Relaxed structures from a DFT study of MoO2Cl2 adsorbed on Si-terminated tetragonal MoSi2(112)

They can include metastable forms and reference structures, such as a clean host or a free molecule. Learned potentials proposed many of the starting structures, and made any amorphous part.

A slab (Cl2Mo25O2Si60, net moment 0.7 μB), relaxed in rev-vdW-DF2 with the first 48 atoms held:
89
Lattice="12.8556 0 0 -3.222 9.6417 0 0 0 25" pbc="T T F"
Si 3.178 3.18 6
Si 9.606 3.18 6
Si -0.039 6.394 6
Si 6.389 6.394 6
Si 3.172 9.608 6
Si 9.6 9.608 6
Si 5.609 2.397 6.673
Si 12.036 2.397 6.673
Si 2.392 5.611 6.673
Si 8.82 5.611 6.673
Si -0.825 8.825 6.673
Si 5.603 8.825 6.673
Mo 1.581 1.583 7.321
Mo 8.009 1.583 7.321
Mo 4.793 4.797 7.321
Mo 11.22 4.797 7.321
Mo 1.576 8.011 7.321
Mo 8.004 8.011 7.321
Si 3.982 0.769 7.968
Si 10.41 0.769 7.968
Si 0.765 3.983 7.968
Si 7.193 3.983 7.968
Si 3.977 7.197 7.968
Si 10.404 7.197 7.968
Si 3.196 3.199 8.641
Si 9.624 3.199 8.641
Si -0.02 6.413 8.641
Si 6.407 6.413 8.641
Si 3.191 9.627 8.641
Si 9.619 9.627 8.641
Mo 5.597 2.385 9.289
Mo 12.024 2.385 9.289
Mo 2.38 5.599 9.289
Mo 8.808 5.599 9.289
Mo -0.836 8.813 9.289
Mo 5.591 8.813 9.289
Si 1.57 1.571 9.937
Si 7.997 1.571 9.937
Si 4.781 4.785 9.937
Si 11.209 4.785 9.937
Si 1.564 7.999 9.937
Si 7.992 7.999 9.937
Si 4 0.787 10.609
Si 10.428 0.787 10.609
Si 0.784 4.001 10.609
Si 7.212 4.001 10.609
Si 3.995 7.215 10.609
Si 10.423 7.215 10.609
Mo 3.184 3.219 11.274
Mo 9.61 3.187 11.259
Mo -0.02 6.411 11.306
Mo 6.397 6.404 11.264
Mo 3.182 9.608 11.267
Mo 9.62 9.611 11.285
Si 5.611 2.413 11.847
Si 12.047 2.372 11.844
Si 5.609 8.826 11.842
Si 2.372 5.631 11.866
Si 8.811 5.61 11.853
Si -0.813 8.8 11.861
Si 11.168 4.754 12.639
Si 1.566 8.071 12.64
Si 1.591 1.583 12.723
Si 8.019 1.613 12.702
Si 4.794 4.811 12.707
Si 7.994 7.994 12.732
Mo 4.025 0.811 13.098
Mo 10.447 0.803 13.174
Mo 0.794 3.985 13.153
Mo 7.216 4.025 13.186
Mo -2.396 7.204 13.187
Mo 3.99 7.234 13.193
Si 6.431 0.049 13.849
Si 3.199 3.156 13.873
Si 9.551 3.199 13.883
Si 6.36 6.407 13.873
Si 9.546 9.632 13.88
Si -0.199 6.193 13.959
Si 11.911 2.644 14.312
Si 8.79 5.756 14.333
Si 5.646 8.898 14.317
Si 5.602 2.417 14.422
Si 2.407 5.636 14.351
Si -1.002 9.141 14.388
O 1.089 6.541 15.163
Mo 1.603 8.569 15.349
O -0.283 8.843 15.849
Cl 5.284 1.416 16.441
Cl 3.292 7.937 16.813

A slab (Cl2Mo25O2Si60), relaxed in rev-vdW-DF2 with the first 48 atoms held:
89
Lattice="12.8556 0 0 -3.222 9.6417 0 0 0 25" pbc="T T F"
Si 3.178 3.18 6
Si 9.606 3.18 6
Si -0.039 6.394 6
Si 6.389 6.394 6
Si 3.172 9.608 6
Si 9.6 9.608 6
Si 5.609 2.397 6.673
Si 12.036 2.397 6.673
Si 2.392 5.611 6.673
Si 8.82 5.611 6.673
Si -0.825 8.825 6.673
Si 5.603 8.825 6.673
Mo 1.581 1.583 7.321
Mo 8.009 1.583 7.321
Mo 4.793 4.797 7.321
Mo 11.22 4.797 7.321
Mo 1.576 8.011 7.321
Mo 8.004 8.011 7.321
Si 3.982 0.769 7.968
Si 10.41 0.769 7.968
Si 0.765 3.983 7.968
Si 7.193 3.983 7.968
Si 3.977 7.197 7.968
Si 10.404 7.197 7.968
Si 3.196 3.199 8.641
Si 9.624 3.199 8.641
Si -0.02 6.413 8.641
Si 6.407 6.413 8.641
Si 3.191 9.627 8.641
Si 9.619 9.627 8.641
Mo 5.597 2.385 9.289
Mo 12.024 2.385 9.289
Mo 2.38 5.599 9.289
Mo 8.808 5.599 9.289
Mo -0.836 8.813 9.289
Mo 5.591 8.813 9.289
Si 1.57 1.571 9.937
Si 7.997 1.571 9.937
Si 4.781 4.785 9.937
Si 11.209 4.785 9.937
Si 1.564 7.999 9.937
Si 7.992 7.999 9.937
Si 4 0.787 10.609
Si 10.428 0.787 10.609
Si 0.784 4.001 10.609
Si 7.212 4.001 10.609
Si 3.995 7.215 10.609
Si 10.423 7.215 10.609
Mo 3.192 3.185 11.265
Mo 9.613 3.194 11.26
Mo 6.397 6.396 11.289
Mo 3.179 9.614 11.272
Mo 9.61 9.625 11.284
Mo -0.011 6.421 11.377
Si 5.605 2.411 11.85
Si 12.03 2.381 11.838
Si 2.38 5.598 11.941
Si 8.814 5.613 11.851
Si -0.828 8.831 11.885
Si 5.591 8.83 11.852
Si 1.558 1.618 12.56
Si 4.848 4.754 12.644
Si 11.211 4.77 12.558
Si 8.027 1.554 12.701
Si 8.005 7.977 12.7
Si 1.644 8.063 12.671
Mo 4.022 0.836 13.153
Mo 10.464 0.785 13.168
Mo 0.787 3.941 13.175
Mo 7.249 4.026 13.186
Mo 4.029 7.235 13.168
Mo 10.396 7.201 13.192
Si 3.105 3.042 13.897
Si 9.637 3.118 13.864
Si 6.41 6.345 13.896
Si -0.123 6.54 13.894
Si 3.211 9.544 13.892
Si 9.561 9.533 13.888
Si 5.927 2.241 14.31
Si 5.895 8.684 14.324
Si 12.063 2.361 14.426
Si 3.127 5.324 14.421
Si 8.952 5.581 14.432
Si -0.93 9.317 14.412
O 0.43 5.321 14.885
Mo 11.242 4.66 15.033
O -0.799 7.714 14.964
Cl -0.806 2.781 16.619
Cl 9.408 5.333 16.64

A slab (Cl2Mo25O2Si60), relaxed in rev-vdW-DF2 with the first 48 atoms held:
89
Lattice="12.8556 0 0 -3.222 9.6417 0 0 0 25" pbc="T T F"
Si 3.178 3.18 6
Si 9.606 3.18 6
Si -0.039 6.394 6
Si 6.389 6.394 6
Si 3.172 9.608 6
Si 9.6 9.608 6
Si 5.609 2.397 6.673
Si 12.036 2.397 6.673
Si 2.392 5.611 6.673
Si 8.82 5.611 6.673
Si -0.825 8.825 6.673
Si 5.603 8.825 6.673
Mo 1.581 1.583 7.321
Mo 8.009 1.583 7.321
Mo 4.793 4.797 7.321
Mo 11.22 4.797 7.321
Mo 1.576 8.011 7.321
Mo 8.004 8.011 7.321
Si 3.982 0.769 7.968
Si 10.41 0.769 7.968
Si 0.765 3.983 7.968
Si 7.193 3.983 7.968
Si 3.977 7.197 7.968
Si 10.404 7.197 7.968
Si 3.196 3.199 8.641
Si 9.624 3.199 8.641
Si -0.02 6.413 8.641
Si 6.407 6.413 8.641
Si 3.191 9.627 8.641
Si 9.619 9.627 8.641
Mo 5.597 2.385 9.289
Mo 12.024 2.385 9.289
Mo 2.38 5.599 9.289
Mo 8.808 5.599 9.289
Mo -0.836 8.813 9.289
Mo 5.591 8.813 9.289
Si 1.57 1.571 9.937
Si 7.997 1.571 9.937
Si 4.781 4.785 9.937
Si 11.209 4.785 9.937
Si 1.564 7.999 9.937
Si 7.992 7.999 9.937
Si 4 0.787 10.609
Si 10.428 0.787 10.609
Si 0.784 4.001 10.609
Si 7.212 4.001 10.609
Si 3.995 7.215 10.609
Si 10.423 7.215 10.609
Mo 3.183 3.179 11.251
Mo 9.606 3.195 11.272
Mo -0.019 6.397 11.271
Mo 6.399 6.374 11.279
Mo 3.189 9.634 11.289
Mo 9.606 9.618 11.261
Si 12.031 2.417 11.843
Si 2.406 5.594 11.833
Si -0.831 8.82 11.845
Si 5.596 8.842 11.847
Si 5.576 2.422 11.858
Si 8.821 5.61 11.858
Si 4.754 4.757 12.628
Si 1.584 1.551 12.665
Si 8.022 1.575 12.717
Si 11.231 4.784 12.746
Si 1.582 7.976 12.692
Si 8.037 8.015 12.702
Mo 4.015 0.784 13.145
Mo 10.454 0.832 13.168
Mo 0.816 4.02 13.188
Mo 7.227 4.07 13.246
Mo -2.409 7.243 13.175
Mo 4.059 7.191 13.16
Si 9.661 3.164 13.867
Si -0.004 6.384 13.863
Si 6.449 6.42 13.873
Si 3.221 9.425 13.897
Si 9.644 9.569 13.869
Si 3.04 3.016 14.077
Si 5.922 2.017 14.272
Si -0.532 2.267 14.315
Si 5.935 8.713 14.308
Si -0.6 8.754 14.329
Si 9.07 5.539 14.352
Si 2.491 5.592 14.362
O 6.275 3.401 15.138
Mo 4.765 4.863 15.199
O 3.756 3.177 15.578
Cl 2.801 5.914 16.529
Cl 6.103 6.282 16.602

A slab (Cl2Mo25O2Si60), relaxed in rev-vdW-DF2 with the first 48 atoms held:
89
Lattice="12.8556 0 0 -3.222 9.6417 0 0 0 25" pbc="T T F"
Si 3.178 3.18 6
Si 9.606 3.18 6
Si -0.039 6.394 6
Si 6.389 6.394 6
Si 3.172 9.608 6
Si 9.6 9.608 6
Si 5.609 2.397 6.673
Si 12.036 2.397 6.673
Si 2.392 5.611 6.673
Si 8.82 5.611 6.673
Si -0.825 8.825 6.673
Si 5.603 8.825 6.673
Mo 1.581 1.583 7.321
Mo 8.009 1.583 7.321
Mo 4.793 4.797 7.321
Mo 11.22 4.797 7.321
Mo 1.576 8.011 7.321
Mo 8.004 8.011 7.321
Si 3.982 0.769 7.968
Si 10.41 0.769 7.968
Si 0.765 3.983 7.968
Si 7.193 3.983 7.968
Si 3.977 7.197 7.968
Si 10.404 7.197 7.968
Si 3.196 3.199 8.641
Si 9.624 3.199 8.641
Si -0.02 6.413 8.641
Si 6.407 6.413 8.641
Si 3.191 9.627 8.641
Si 9.619 9.627 8.641
Mo 5.597 2.385 9.289
Mo 12.024 2.385 9.289
Mo 2.38 5.599 9.289
Mo 8.808 5.599 9.289
Mo -0.836 8.813 9.289
Mo 5.591 8.813 9.289
Si 1.57 1.571 9.937
Si 7.997 1.571 9.937
Si 4.781 4.785 9.937
Si 11.209 4.785 9.937
Si 1.564 7.999 9.937
Si 7.992 7.999 9.937
Si 4 0.787 10.609
Si 10.428 0.787 10.609
Si 0.784 4.001 10.609
Si 7.212 4.001 10.609
Si 3.995 7.215 10.609
Si 10.423 7.215 10.609
Mo 3.188 3.202 11.269
Mo 9.616 3.186 11.266
Mo -0.031 6.401 11.262
Mo 6.396 6.406 11.272
Mo 3.187 9.598 11.263
Mo 9.614 9.615 11.26
Si 12.037 2.404 11.843
Si 8.813 5.612 11.849
Si -0.83 8.834 11.847
Si 5.614 2.398 11.857
Si 2.387 5.613 11.862
Si 5.6 8.83 11.895
Si 8.044 8.02 12.645
Si 8.028 1.548 12.739
Si 1.585 1.571 12.741
Si 4.803 4.778 12.712
Si 11.228 4.777 12.72
Si 1.558 7.994 12.709
Mo 4.021 0.81 13.16
Mo 10.466 0.802 13.166
Mo 0.792 4.024 13.167
Mo 7.241 4.016 13.165
Mo -2.417 7.237 13.174
Mo 4.016 7.241 13.273
Si 9.637 3.111 13.873
Si 3.231 3.15 13.853
Si 6.477 6.323 13.896
Si -0.001 6.371 13.86
Si 3.165 9.616 13.851
Si 9.638 9.575 13.868
Si -0.618 2.314 14.304
Si 9.096 5.459 14.32
Si -0.617 8.74 14.33
Si 5.847 2.298 14.357
Si 2.531 5.419 14.471
Si 6.093 8.66 14.522
Mo 3.983 7.31 15.74
O 2.711 5.849 16.064
O 5.484 8.516 16.075
Cl 5.592 5.663 16.39
Cl 2.439 8.822 16.595
